Relaxed point defects in In2SiO5 (C2/c)

Each is one defect in a periodic cell, named by the atoms that it adds and removes. Nearby atoms may have rearranged, and its site needn't be the most stable one. Unless it was free, the lattice is the bulk crystal's, which may come from another functional.

Si in place of one O atom (In24O59Si13, charge -2), loosely relaxed in r2SCAN+rVV10:
96
Lattice="-5.2587 0 8.8115 -6.8821 9.82 0.033 -6.8821 -9.82 0.033" pbc="T T T"
In -7.552 -1.637 0.108
In -7.544 4.858 0.149
In -7.552 -8.121 0.189
Si -9.283 3.094 0.517
O -10.077 -3.835 0.649
O -3.025 -0.51 0.609
O -7.742 -5.914 0.948
O -7.407 0.341 1.049
O -7.641 7.005 1.013
O -6.37 -3.054 1.192
O -9.417 -1.398 1.218
O -2.537 1.926 1.211
O -6.121 3.444 1.164
O -13.447 0.142 1.274
In -9.768 -5.793 1.426
In -2.773 -2.434 1.449
In -9.548 0.755 1.388
O -5.277 -5.84 1.603
Si -10.353 -2.638 1.704
O -11.934 -2.242 1.725
Si -3.388 0.635 1.702
O -4.954 1.003 1.724
Si -10.584 4.008 2.015
O -10.103 5.532 2.253
Si -5.959 -2.615 2.709
O -4.491 -1.919 2.749
Si -12.895 0.583 2.748
O -11.305 0.873 2.718
Si -5.979 3.864 2.721
O -11.334 -5.403 2.879
In -6.797 -5.804 3.038
In -13.562 -2.577 3.088
In -6.604 0.649 3.059
O -7.036 5.067 3.098
O -9.871 -3.065 3.19
O -6.986 -1.471 3.23
O -2.875 0.227 3.181
O -13.826 1.865 3.158
O -8.809 -5.987 3.489
O -8.675 0.542 3.466
O -10.33 3.461 3.536
O -8.683 7.271 3.559
O -6.164 -3.868 3.701
O -13.276 -0.58 3.822
O -6.287 2.658 3.76
In -8.923 5.013 4.195
In -8.745 -8.167 4.343
In -8.815 -1.577 4.273
In -10.153 1.558 4.519
In -10.23 8.169 4.603
In -10.201 -4.928 4.652
O -5.658 0.517 5.04
O -12.586 -2.745 5.056
O -12.837 3.844 5.082
O -10.196 -7.103 5.448
O -10.237 -0.572 5.385
O -10.28 5.995 5.415
O -12.031 1.356 5.457
O -9.092 -3.364 5.584
O -5.209 -1.925 5.648
O -8.984 3.016 5.589
O -12.117 -5.183 5.663
O -16.105 -0.182 5.726
In -12.318 -0.736 5.784
In -5.396 2.504 5.793
In -12.333 5.768 5.814
O -7.717 5.562 5.999
Si -13.026 -3.906 6.106
O -7.66 -0.963 6.085
Si -6.078 -0.634 6.113
O -14.454 2.021 6.11
Si -12.926 2.564 6.059
Si -8.682 -3.809 7.103
O -7.051 2.144 7.144
Si -8.606 2.618 7.105
O -14.012 5.568 7.119
O -14.008 -0.98 7.17
Si -15.601 -0.603 7.216
O -9.785 -4.967 7.407
In -9.309 -0.722 7.428
In -9.344 5.782 7.409
In -16.174 2.602 7.495
O -12.229 2.977 7.46
O -12.618 -3.485 7.624
O -16.476 -1.924 7.633
O -5.595 -0.227 7.603
O -9.554 1.383 7.601
O -11.41 -7.094 7.849
O -11.384 -0.607 7.769
O -11.412 5.951 7.87
O -8.918 3.832 8.132
O -8.938 -2.666 8.223
O -16.037 0.516 8.29
In -11.493 -4.966 8.678
In -11.45 8.107 8.718
In -11.377 1.563 8.751

Si in place of one O atom (In24O59Si13, charge -4), loosely relaxed in r2SCAN+rVV10:
96
Lattice="-5.2587 0 8.8115 -6.8821 9.82 0.033 -6.8821 -9.82 0.033" pbc="T T T"
In -7.498 -8.12 0.105
In -7.628 -1.508 0.165
In -7.537 4.95 0.229
O -3.046 -0.624 0.596
O -9.929 -3.771 0.652
O -11.457 2.539 0.816
O -7.448 -5.994 1.048
O -7.65 7.134 0.995
O -7.559 0.538 1.062
O -5.878 3.535 1.051
O -2.489 1.869 1.16
O -6.68 -2.966 1.284
O -9.463 -1.274 1.26
O -13.432 0.158 1.275
In -9.51 -5.778 1.373
In -2.902 -2.731 1.353
In -9.67 0.94 1.472
O -4.917 -4.791 1.558
Si -10.313 -2.587 1.713
O -11.901 -2.254 1.697
Si -3.367 0.57 1.652
O -4.952 0.91 1.701
Si -10.929 3.671 1.854
Si -8.747 3.575 1.984
Si -5.732 3.949 2.608
Si -6.067 -2.613 2.747
O -4.518 -2.101 2.719
O -11.041 -5.53 2.792
Si -12.949 0.535 2.782
O -11.336 0.553 2.888
In -13.584 -2.51 3.039
In -6.684 0.746 3.046
In -6.56 -5.818 3.144
O -2.859 0.181 3.147
O -6.555 5.247 3.085
O -9.833 -3.008 3.21
O -13.785 1.858 3.223
O -6.963 -1.372 3.31
O -11.36 3.267 3.393
O -8.767 7.082 3.432
O -8.612 -5.99 3.494
O -8.727 0.608 3.601
O -6.157 2.743 3.63
O -6.296 -3.808 3.82
O -13.481 -0.557 3.879
In -8.815 4.925 4.162
In -8.742 -8.151 4.3
In -8.83 -1.508 4.331
In -10.347 1.61 4.527
In -10.2 8.144 4.522
In -10.064 -4.95 4.578
O -12.569 -2.648 5.045
O -5.727 0.571 5.002
O -10.238 -7.129 5.345
O -13.02 3.946 5.358
O -10.225 5.973 5.396
O -10.274 -0.527 5.475
O -11.98 -5.093 5.592
O -9.072 -3.416 5.62
O -9.262 3.087 5.613
O -5.153 -1.851 5.67
O -16.102 -0.188 5.706
O -12.141 1.443 5.687
In -5.466 2.598 5.656
In -12.347 -0.693 5.821
In -12.29 5.848 5.876
O -7.62 5.535 5.961
Si -12.933 -3.86 6.051
Si -6.074 -0.574 6.101
O -7.645 -0.98 6.162
O -14.623 2.076 6.24
Si -13.1 2.628 6.262
O -7.136 2.11 6.973
Si -8.651 -3.844 7.132
O -14.005 -1.057 7.143
Si -8.656 2.648 7.063
Si -15.563 -0.603 7.179
O -13.939 5.795 7.284
In -9.271 5.821 7.4
O -9.48 -5.197 7.508
In -9.354 -0.703 7.482
In -16.395 2.49 7.469
O -12.519 -3.451 7.578
O -5.516 -0.123 7.564
O -9.594 1.447 7.641
O -11.586 -6.953 7.656
O -16.459 -1.872 7.669
O -12.597 2.995 7.75
O -11.436 -0.503 7.856
O -11.341 5.938 7.889
O -8.746 3.889 8.103
O -9.237 -2.739 8.179
O -15.814 0.592 8.244
In -11.397 -4.844 8.666
In -11.447 8.128 8.704
In -11.375 1.625 8.796

Si in place of one O atom (In24O59Si13, charge +3, atomic moments summing to 0.6 μB), loosely relaxed in r2SCAN+rVV10:
96
Lattice="-5.2587 0 8.8115 -6.8821 9.82 0.033 -6.8821 -9.82 0.033" pbc="T T T"
In -7.571 4.942 0.13
In -7.662 -1.441 0.156
In -1.12 0.633 0.392
O -7.566 -5.754 0.553
O -9.874 -3.835 0.633
O -2.969 -0.507 0.683
O -10.146 2.697 0.685
O -7.706 0.636 0.982
O -7.625 7.059 0.954
O -6.4 3.499 1.151
O -9.434 5.111 1.237
O -6.576 -2.867 1.3
O -9.503 -1.361 1.256
O -2.679 1.92 1.308
In -9.687 -5.788 1.397
In -2.767 -2.599 1.426
O -13.314 -0.219 1.445
In -9.777 0.743 1.427
O -5.075 -5.417 1.692
Si -10.293 -2.705 1.724
O -11.895 -2.48 1.736
O -5.152 0.889 1.659
Si -10.389 3.897 1.743
Si -3.581 0.634 1.767
O -4.449 -2.208 2.707
Si -6.015 3.919 2.66
O -11.311 -5.568 2.812
Si -6.028 -2.577 2.815
Si -12.923 0.558 2.836
O -11.388 1.039 2.81
In -6.827 0.727 3.006
O -13.91 1.852 3.04
In -6.631 -5.825 3.097
In -13.555 -2.504 3.075
O -9.777 -3.109 3.21
O -3.082 0.224 3.242
O -9.929 3.479 3.243
O -6.944 5.154 3.153
O -8.707 -5.962 3.354
O -6.945 -1.355 3.35
O -8.732 7.124 3.434
O -8.847 0.524 3.45
O -6.416 2.699 3.671
O -6.348 -3.832 3.786
O -13.325 -0.515 3.98
In -8.772 -8.177 4.303
In -8.831 -1.605 4.342
In -8.752 4.936 4.286
In -10.155 -4.9 4.518
In -10.209 1.609 4.579
In -10.161 8.124 4.565
O -12.552 -2.728 5.005
O -5.931 0.586 5.117
O -12.608 3.823 5.066
O -10.187 5.973 5.385
O -10.213 -7.119 5.467
O -5.16 -1.894 5.524
O -10.242 -0.572 5.454
In -5.401 2.551 5.484
O -8.986 3.019 5.61
O -11.978 -5.161 5.712
O -9.167 -3.461 5.68
O -16.032 -0.172 5.657
O -12.014 1.403 5.703
In -12.257 5.797 5.805
In -12.3 -0.751 5.851
Si -12.9 -3.864 6.11
Si -6.116 -0.71 6.076
O -14.542 2.256 6.09
Si -12.964 2.65 6.134
O -7.584 5.521 6.083
O -7.675 -1.152 6.191
Si -8.606 2.704 7.143
Si -8.659 -3.904 7.151
O -13.976 -0.897 7.179
Si -15.566 -0.581 7.153
O -6.905 2.617 7.183
O -13.968 5.573 7.181
In -9.37 -0.766 7.442
In -9.247 5.805 7.404
In -16.185 2.54 7.477
O -9.591 -5.191 7.608
O -12.421 -3.273 7.561
O -16.402 -1.91 7.592
O -5.574 -0.429 7.596
O -9.376 1.369 7.642
O -12.549 3.085 7.637
O -11.344 5.923 7.813
O -11.383 -0.468 7.91
O -16.01 0.574 8.217
O -9.023 3.848 8.195
Si -12.501 -6.972 8.349
O -9.173 -2.792 8.284
In -11.435 1.619 8.683
In -11.309 7.919 8.696
In -11.129 -4.32 8.809

Si in place of one O atom (In24O59Si13, charge +5, atomic moments summing to 0.6 μB), loosely relaxed in r2SCAN+rVV10:
96
Lattice="-5.2587 0 8.8115 -6.8821 9.82 0.033 -6.8821 -9.82 0.033" pbc="T T T"
In -5.94 -4.445 0.037
O -7.802 -5.593 0.134
In -7.761 -8.639 0.164
In -7.583 -1.446 0.188
In -7.624 4.899 0.206
O -2.911 -0.461 0.592
O -10.137 -3.917 0.692
O -9.991 2.695 0.665
O -7.671 0.609 1.027
O -7.612 6.97 1.046
O -9.463 -1.43 1.198
O -2.591 1.979 1.202
O -6.351 3.555 1.234
O -6.602 -2.967 1.333
In -2.758 -2.493 1.399
O -13.485 -0.082 1.378
In -9.736 0.689 1.417
O -9.52 5.137 1.364
In -9.65 -5.777 1.483
O -5.191 -5.66 1.583
Si -10.345 -2.682 1.744
Si -3.464 0.653 1.679
O -5.052 0.934 1.653
Si -10.455 3.846 1.694
O -11.914 -2.296 1.808
O -4.458 -2.171 2.698
O -11.397 0.909 2.727
Si -6.019 -2.622 2.822
Si -12.953 0.483 2.808
Si -6.01 3.898 2.777
O -11.308 -5.528 2.959
In -6.756 0.677 3.006
In -13.593 -2.6 3.099
In -6.493 -5.9 3.227
O -9.742 -3.114 3.193
O -3.005 0.263 3.188
O -13.829 1.822 3.172
O -10.141 3.424 3.222
O -8.584 -5.958 3.305
O -6.959 -1.406 3.322
O -6.997 5.066 3.357
O -8.812 0.516 3.46
O -8.78 7.104 3.47
O -6.329 2.629 3.738
O -6.239 -3.884 3.815
O -13.305 -0.63 3.946
In -8.983 4.939 4.099
In -8.708 -8.236 4.33
In -8.828 -1.584 4.325
In -9.957 -4.901 4.471
In -10.294 1.529 4.483
In -10.208 8.187 4.532
O -12.45 -2.93 4.945
O -5.774 0.44 5.017
O -12.494 3.809 5.163
O -10.131 -6.987 5.473
O -10.257 -0.624 5.463
In -5.237 2.348 5.477
O -9.195 3.05 5.501
O -10.13 5.942 5.469
O -5.142 -1.965 5.585
O -9.17 -3.499 5.724
O -16.047 -0.164 5.675
O -12.031 1.348 5.678
In -12.295 -0.782 5.862
In -12.265 5.779 5.882
O -7.679 -1.125 6.141
Si -6.105 -0.757 6.07
O -14.478 2.266 6.079
Si -12.728 -3.768 6.247
Si -12.894 2.617 6.182
O -12.296 -5.403 6.414
O -14.281 -4.262 6.662
O -6.999 2.52 6.871
Si -8.711 2.572 6.932
O -13.995 -1.083 7.144
Si -8.668 -3.939 7.206
Si -15.561 -0.615 7.165
O -13.996 5.449 7.225
Si -13.718 -5.683 7.465
O -12.059 -3.057 7.517
In -9.363 -0.801 7.469
In -15.991 2.563 7.489
In -9.406 5.894 7.474
O -5.604 -0.356 7.568
O -9.47 1.379 7.626
O -9.62 -5.218 7.673
O -16.504 -1.844 7.657
O -12.499 3.035 7.694
O -11.382 -0.433 7.913
O -8.571 3.878 7.945
O -11.426 5.928 7.885
O -15.892 0.597 8.201
O -9.087 -2.783 8.296
In -11.424 1.592 8.752
In -11.423 8.024 8.778

Si in place of one O atom (In24O59Si13, charge -1, atomic moments summing to 0.6 μB), loosely relaxed in r2SCAN+rVV10:
96
Lattice="-5.2587 0 8.8115 -6.8821 9.82 0.033 -6.8821 -9.82 0.033" pbc="T T T"
In -7.557 -1.625 0.122
In -7.542 4.916 0.145
In -7.55 -8.13 0.191
Si -9.291 3.149 0.449
O -10.051 -3.842 0.646
O -3.031 -0.519 0.613
O -7.711 -5.935 0.947
O -7.533 0.481 1.006
O -7.642 7.011 1.012
O -6.374 -3.058 1.188
O -9.408 -1.416 1.228
O -2.555 1.916 1.218
O -6.216 3.43 1.171
O -13.427 0.141 1.265
In -9.745 -5.8 1.412
In -9.642 0.709 1.409
In -2.78 -2.441 1.46
O -5.231 -5.872 1.613
Si -10.349 -2.659 1.707
O -11.925 -2.249 1.723
Si -3.418 0.627 1.697
O -4.998 0.964 1.692
Si -10.554 3.979 2.068
O -10.042 5.495 2.242
Si -5.972 -2.609 2.704
Si -12.902 0.588 2.746
O -11.314 0.91 2.726
Si -5.996 3.868 2.713
O -11.341 -5.425 2.836
O -4.49 -1.952 2.754
In -6.783 -5.8 3.029
In -6.649 0.682 3.045
In -13.556 -2.564 3.091
O -13.835 1.868 3.145
O -7.023 5.088 3.11
O -9.867 -3.078 3.197
O -7.007 -1.443 3.176
O -2.922 0.23 3.187
O -8.717 0.544 3.448
O -8.804 -5.982 3.467
O -10.274 3.433 3.562
O -8.679 7.286 3.559
O -6.21 -3.852 3.705
O -13.265 -0.571 3.825
O -6.307 2.672 3.762
In -8.887 5.021 4.222
In -8.762 -8.151 4.301
In -8.81 -1.6 4.29
In -10.214 -4.926 4.604
In -10.143 1.549 4.578
In -10.223 8.187 4.603
O -5.705 0.529 5.032
O -12.582 -2.741 5.057
O -12.788 3.844 5.057
O -10.213 -7.1 5.413
O -10.233 -0.584 5.405
O -10.26 6.003 5.415
O -12.036 1.351 5.481
O -9.159 -3.397 5.627
O -5.202 -1.914 5.626
O -8.957 3.026 5.601
O -12.087 -5.178 5.676
O -16.105 -0.156 5.743
In -12.314 -0.742 5.796
In -5.411 2.509 5.786
In -12.313 5.779 5.795
Si -12.93 2.58 6.048
O -7.692 5.556 6.026
Si -13 -3.901 6.117
O -7.663 -0.999 6.082
Si -6.084 -0.637 6.103
O -14.472 2.067 6.071
Si -8.669 -3.83 7.123
Si -8.597 2.624 7.118
O -13.989 5.591 7.096
O -13.995 -0.99 7.169
Si -15.583 -0.614 7.213
O -7.04 2.164 7.168
In -9.306 -0.738 7.445
In -16.195 2.538 7.424
In -9.332 5.785 7.415
O -9.674 -5.046 7.535
O -12.276 2.986 7.469
O -12.571 -3.476 7.627
O -16.465 -1.918 7.645
O -5.601 -0.23 7.595
O -9.548 1.374 7.574
O -11.391 -7.116 7.843
O -11.384 -0.582 7.817
O -11.398 5.969 7.862
O -8.944 -2.683 8.235
O -8.948 3.823 8.15
O -15.986 0.516 8.308
In -11.467 -4.972 8.686
In -11.367 1.574 8.717
In -11.45 8.109 8.713

Si in place of one O atom (In24O59Si13, charge -3, atomic moments summing to 0.7 μB), loosely relaxed in r2SCAN+rVV10:
96
Lattice="-5.2587 0 8.8115 -6.8821 9.82 0.033 -6.8821 -9.82 0.033" pbc="T T T"
In -7.508 -8.125 0.102
In -7.637 -1.508 0.169
In -7.519 4.925 0.22
O -3.049 -0.605 0.598
O -9.933 -3.769 0.658
O -11.417 2.539 0.811
O -7.677 7.118 0.982
O -7.437 -5.996 1.061
O -7.581 0.552 1.055
O -5.869 3.53 1.052
O -2.493 1.878 1.166
O -6.681 -2.963 1.279
O -9.475 -1.27 1.262
O -13.437 0.158 1.269
In -9.503 -5.771 1.376
In -2.893 -2.668 1.358
O -4.884 -4.769 1.531
In -9.684 0.939 1.469
Si -10.325 -2.584 1.715
O -11.918 -2.257 1.689
Si -3.377 0.585 1.658
O -4.965 0.907 1.704
Si -10.916 3.687 1.849
Si -8.732 3.591 1.998
Si -5.726 3.949 2.609
Si -6.068 -2.613 2.741
O -4.513 -2.107 2.707
O -11.036 -5.527 2.793
Si -12.954 0.534 2.777
O -11.338 0.569 2.877
In -13.589 -2.517 3.041
In -6.698 0.757 3.046
O -2.869 0.185 3.149
O -6.555 5.247 3.081
In -6.558 -5.825 3.154
O -9.848 -2.998 3.216
O -13.792 1.852 3.228
O -6.961 -1.369 3.308
O -11.362 3.281 3.382
O -8.786 7.084 3.405
O -8.611 -5.983 3.504
O -8.744 0.613 3.585
O -6.154 2.744 3.633
O -6.286 -3.811 3.813
O -13.472 -0.568 3.87
In -8.815 4.918 4.175
In -8.747 -8.147 4.3
In -8.833 -1.504 4.327
In -10.355 1.613 4.527
In -10.204 8.146 4.523
In -10.067 -4.941 4.582
O -12.574 -2.652 5.047
O -5.74 0.571 5.002
O -10.24 -7.132 5.348
O -13.003 3.943 5.36
O -10.216 5.984 5.397
O -10.272 -0.526 5.476
O -11.979 -5.097 5.593
O -9.079 -3.409 5.637
O -9.264 3.08 5.615
O -5.156 -1.853 5.656
O -16.096 -0.199 5.704
O -12.147 1.433 5.683
In -5.466 2.595 5.66
In -12.344 -0.701 5.822
In -12.284 5.846 5.871
O -7.623 5.536 5.961
Si -12.932 -3.865 6.053
Si -6.08 -0.579 6.095
O -7.651 -0.99 6.16
O -14.627 2.083 6.234
Si -13.099 2.624 6.261
O -7.136 2.107 6.98
Si -8.64 -3.854 7.139
O -14.002 -1.066 7.144
Si -8.657 2.645 7.067
Si -15.559 -0.606 7.181
O -13.929 5.769 7.282
In -9.267 5.826 7.408
O -9.486 -5.196 7.507
In -9.353 -0.707 7.48
In -16.395 2.491 7.464
O -12.517 -3.46 7.58
O -5.524 -0.139 7.563
O -9.592 1.442 7.645
O -11.585 -6.962 7.666
O -16.463 -1.868 7.677
O -12.599 2.981 7.752
O -11.429 -0.517 7.865
O -11.339 5.943 7.889
O -8.742 3.891 8.102
O -9.181 -2.748 8.214
O -15.795 0.597 8.239
In -11.397 -4.848 8.668
In -11.459 8.121 8.703
In -11.374 1.619 8.796

Si in place of one In atom (In23O60Si13, charge +1), loosely relaxed in r2SCAN+rVV10:
96
Lattice="-5.2587 0 8.8115 -6.8821 9.82 0.033 -6.8821 -9.82 0.033" pbc="T T T"
In -7.501 4.971 0.146
In -7.505 -8.127 0.162
In -7.613 -1.553 0.188
O -10.268 2.699 0.467
O -9.948 -3.786 0.647
O -3.158 -0.637 0.633
O -7.596 -6.005 1.034
O -7.662 0.651 0.996
O -7.629 7.092 1
O -6.584 -3.067 1.246
O -9.525 -1.284 1.19
O -2.539 1.847 1.152
O -9.41 5.078 1.151
O -13.402 0.205 1.308
O -6.5 3.466 1.258
In -9.686 -5.829 1.362
In -2.828 -2.621 1.357
In -9.712 0.829 1.434
O -5.042 1.015 1.648
Si -10.382 3.871 1.634
O -5.034 -5.424 1.738
Si -10.356 -2.601 1.689
O -11.943 -2.278 1.727
Si -3.466 0.598 1.659
O -11.341 -5.389 2.692
Si -6.074 -2.654 2.735
O -4.493 -2.278 2.713
Si -6.002 3.912 2.73
Si -12.953 0.617 2.816
O -11.387 1.072 2.799
In -6.719 0.778 3.028
In -6.769 -5.816 3.087
In -13.617 -2.553 3.081
O -9.823 3.378 3.085
O -9.821 -2.981 3.187
O -6.97 -1.363 3.185
O -3.041 0.237 3.186
O -6.956 5.13 3.238
O -13.894 1.858 3.326
O -8.802 7.035 3.415
O -8.881 -6.07 3.534
O -8.792 0.587 3.471
O -6.427 -3.827 3.804
O -13.248 -0.596 3.846
O -6.204 2.707 3.791
In -8.796 -1.526 4.327
In -8.819 4.88 4.287
In -8.835 -8.183 4.415
In -10.235 -4.753 4.43
In -10.213 8.121 4.499
In -10.272 1.568 4.614
O -12.602 -2.755 5.072
O -5.832 0.559 5.051
O -12.784 3.835 5.122
O -10.282 -0.552 5.437
O -10.232 5.949 5.4
O -15.859 -0.307 5.536
O -5.157 -1.87 5.621
O -9.093 3.029 5.603
O -11.95 -5.203 5.658
O -9.138 -3.512 5.665
O -12.221 1.4 5.721
O -10.147 -7.421 5.838
In -5.353 2.49 5.799
In -12.3 5.811 5.819
In -12.353 -0.757 5.856
Si -12.93 -3.955 6.12
O -7.673 -1.092 6.145
Si -6.107 -0.635 6.111
O -7.625 5.462 6.085
Si -13.085 2.701 6.253
O -14.691 2.428 6.482
Si -8.649 -4.034 7.13
Si -15.578 -0.507 7.12
Si -8.611 2.659 7.125
O -6.991 2.367 7.171
O -13.93 5.566 7.193
O -13.998 -0.895 7.26
In -9.291 5.872 7.434
O -9.449 -5.44 7.506
In -9.361 -0.828 7.48
Si -16.312 2.534 7.508
O -12.455 -3.52 7.615
O -5.623 -0.172 7.597
O -9.511 1.368 7.573
O -16.472 -1.757 7.668
O -12.403 3.14 7.657
O -11.402 -0.563 7.897
O -16.062 0.821 7.947
O -11.35 6.043 7.855
O -11.112 -7.127 8.039
O -9.153 -2.914 8.218
O -9.006 3.849 8.165
In -11.394 1.6 8.691
In -11.454 8.156 8.726
In -11.378 -4.929 8.751

In in place of one O atom (In25O59Si12, charge +1), loosely relaxed in r2SCAN+rVV10:
96
Lattice="-5.2587 0 8.8115 -6.8821 9.82 0.033 -6.8821 -9.82 0.033" pbc="T T T"
In -6.318 -7.221 0.146
In -7.598 4.921 0.137
In -7.648 -1.438 0.168
In -1.234 0.768 0.226
O -9.895 -3.821 0.623
O -2.998 -0.444 0.681
O -9.861 2.718 0.675
O -7.479 -5.552 0.979
O -7.684 0.619 1.002
O -7.613 6.98 0.966
O -6.44 3.482 1.198
O -6.428 -2.784 1.261
O -9.458 -1.381 1.305
O -9.471 5.172 1.267
In -9.585 -5.768 1.4
In -2.74 -2.527 1.419
In -9.753 0.737 1.428
O -2.786 1.98 1.431
O -13.5 -0.328 1.524
O -5.031 -5.674 1.651
Si -10.286 -2.714 1.735
O -11.878 -2.448 1.747
O -5.181 0.831 1.692
Si -10.297 3.86 1.73
Si -3.601 0.646 1.82
O -4.405 -2.163 2.735
O -11.452 1.018 2.729
Si -5.998 3.929 2.695
O -11.314 -5.483 2.774
Si -5.981 -2.537 2.811
Si -13.002 0.519 2.827
In -6.7 -5.782 3.082
In -13.549 -2.494 3.072
In -6.815 0.755 3.056
O -13.908 1.848 3.143
O -9.773 -3.132 3.214
O -9.875 3.472 3.245
O -6.938 5.162 3.187
O -6.97 -1.355 3.309
O -3.074 0.184 3.272
O -8.747 -5.972 3.479
O -8.857 0.565 3.462
O -8.717 7.14 3.452
O -6.28 -3.824 3.741
O -6.372 2.722 3.728
O -13.319 -0.534 4.019
In -8.843 -8.124 4.295
In -8.847 -1.595 4.322
In -8.75 4.941 4.3
In -10.267 1.641 4.55
In -10.218 -4.92 4.563
In -10.143 8.139 4.595
O -12.522 -2.749 5.017
O -5.803 0.532 5.048
O -12.634 3.832 5.062
O -10.309 -7.105 5.427
O -10.259 -0.541 5.426
O -10.181 5.979 5.392
O -5.187 -1.943 5.473
O -9.113 3.07 5.639
O -9.158 -3.417 5.655
O -16.054 -0.148 5.71
O -12.06 1.41 5.686
In -5.5 2.531 5.658
O -12.005 -5.17 5.806
In -12.24 5.78 5.811
In -12.309 -0.753 5.866
Si -6.097 -0.723 6.033
Si -12.917 -3.856 6.135
O -7.682 -1.074 6.122
O -14.579 2.292 6.109
Si -12.994 2.66 6.13
O -7.601 5.548 6.082
Si -8.629 -3.801 7.137
O -7.026 2.194 7.076
Si -8.59 2.649 7.119
O -13.993 -0.951 7.182
Si -15.575 -0.592 7.194
O -13.948 5.607 7.16
In -9.373 -0.697 7.42
In -9.256 5.781 7.428
In -16.2 2.589 7.476
O -9.559 -5.051 7.634
O -12.472 -3.256 7.589
O -16.434 -1.918 7.603
O -5.574 -0.499 7.557
O -12.548 3.093 7.629
O -9.519 1.415 7.665
O -11.335 5.886 7.834
O -11.406 -0.475 7.879
O -9.04 -2.647 8.243
O -8.868 3.841 8.177
O -15.944 0.544 8.285
In -11.449 1.628 8.712
In -11.341 7.935 8.733
In -11.192 -4.362 8.812

In in place of one O atom (In25O59Si12, charge +3), loosely relaxed in r2SCAN+rVV10:
96
Lattice="-5.2587 0 8.8115 -6.8821 9.82 0.033 -6.8821 -9.82 0.033" pbc="T T T"
In -6.019 -4.416 0.042
In -7.637 -1.457 0.116
In -7.582 4.934 0.126
In -6.034 -7.354 0.474
O -10.012 -3.844 0.646
O -3.048 -0.495 0.632
O -9.94 2.715 0.66
O -7.467 -5.728 1.011
O -7.653 0.605 0.983
O -7.619 7.134 0.971
O -9.438 -1.396 1.246
O -13.511 0.201 1.245
O -6.482 3.468 1.181
O -9.424 5.165 1.238
O -6.498 -2.828 1.279
O -2.598 1.893 1.3
In -9.605 -5.793 1.383
In -2.772 -2.548 1.418
In -9.721 0.714 1.402
O -5.009 -5.614 1.693
Si -10.335 -2.67 1.713
O -11.904 -2.231 1.728
O -5.118 0.97 1.684
Si -10.272 3.883 1.738
Si -3.56 0.639 1.769
O -11.463 1.108 2.643
O -4.432 -2.179 2.727
Si -6.022 3.898 2.676
O -11.329 -5.545 2.753
Si -6.012 -2.537 2.81
Si -13.013 0.617 2.773
In -6.809 0.769 3.014
In -6.768 -5.728 3.141
In -13.57 -2.555 3.06
O -9.854 -3.105 3.204
O -3.056 0.197 3.228
O -13.902 1.922 3.169
O -9.819 3.462 3.229
O -6.942 5.15 3.156
O -6.957 -1.331 3.332
O -8.864 0.536 3.411
O -8.746 7.087 3.448
O -8.825 -6.006 3.491
O -6.404 2.723 3.738
O -6.355 -3.788 3.78
O -13.32 -0.561 3.818
In -8.864 -8.133 4.304
In -8.843 -1.618 4.306
In -8.746 4.93 4.323
In -10.269 -4.898 4.537
In -10.224 1.628 4.513
In -10.146 8.113 4.58
O -12.591 -2.746 5.022
O -5.854 0.557 5.02
O -12.589 3.85 5.034
O -10.274 -0.58 5.384
O -10.203 5.951 5.414
O -5.177 -1.932 5.487
O -10.304 -7.165 5.563
O -12.046 1.392 5.574
O -9.022 3.001 5.624
O -9.201 -3.467 5.679
O -16.033 -0.163 5.655
In -5.511 2.527 5.663
O -12.031 -5.181 5.772
In -12.338 -0.743 5.774
In -12.273 5.791 5.825
Si -6.116 -0.715 5.977
Si -12.947 -3.872 6.14
O -7.685 -1.098 6.144
O -14.517 2.277 6.05
Si -12.934 2.655 6.076
O -7.622 5.5 6.109
O -13.982 -0.972 7.122
Si -15.558 -0.604 7.14
Si -8.601 2.625 7.137
Si -8.696 -3.897 7.16
O -6.989 2.205 7.209
O -14.008 5.518 7.175
In -9.441 -0.802 7.378
In -16.052 2.566 7.435
In -9.295 5.774 7.433
O -5.548 -0.386 7.49
O -12.487 -3.3 7.599
O -16.442 -1.902 7.576
O -12.482 3.07 7.575
O -9.642 -5.161 7.656
O -9.458 1.339 7.662
O -11.434 -0.463 7.826
O -11.381 5.951 7.844
O -15.904 0.566 8.219
O -8.942 3.808 8.183
O -9.122 -2.742 8.262
In -11.424 1.621 8.689
In -11.351 8.006 8.681
In -6.684 0.749 8.766
